Relaxed crystal structures

ZnBeTeSe (R3m), relaxed in r2SCAN+rVV10:
{"group": "R3m", "cell": {"a": 3.99, "c": 19.476}, "sites": [["Be", "3a", 0, 0, 0], ["Zn", "3a", 0, 0, 0.5099], ["Te", "3a", 0, 0, 0.3755], ["Se", "3a", 0, 0, 0.8862]]}

Zn2SeS (R3m), relaxed in r2SCAN+rVV10:
{"group": "R3m", "cell": {"a": 3.892, "c": 19.084}, "sites": [["Zn", "3a", 0, 0, 0], ["Zn", "3a", 0, 0, 0.4925], ["S", "3a", 0, 0, 0.3709], ["Se", "3a", 0, 0, 0.8719]]}

ZnGe2Se (R3m), relaxed in r2SCAN+rVV10:
{"group": "R3m", "cell": {"a": 3.985, "c": 19.845}, "sites": [["Ge", "3a", 0, 0, 0], ["Zn", "3a", 0, 0, 0.4957], ["Ge", "3a", 0, 0, 0.3736], ["Se", "3a", 0, 0, 0.8756]]}

ZnBeSeS (R3m), relaxed in r2SCAN+rVV10:
{"group": "R3m", "cell": {"a": 3.721, "c": 18.213}, "sites": [["Be", "3a", 0, 0, 0], ["Zn", "3a", 0, 0, 0.5065], ["Se", "3a", 0, 0, 0.3731], ["S", "3a", 0, 0, 0.8856]]}

MgZnSe2 (R3m), relaxed in r2SCAN+rVV10:
{"group": "R3m", "cell": {"a": 4.084, "c": 20.106}, "sites": [["Mg", "3a", 0, 0, 0], ["Zn", "3a", 0, 0, 0.4999], ["Se", "3a", 0, 0, 0.3784], ["Se", "3a", 0, 0, 0.8721]]}
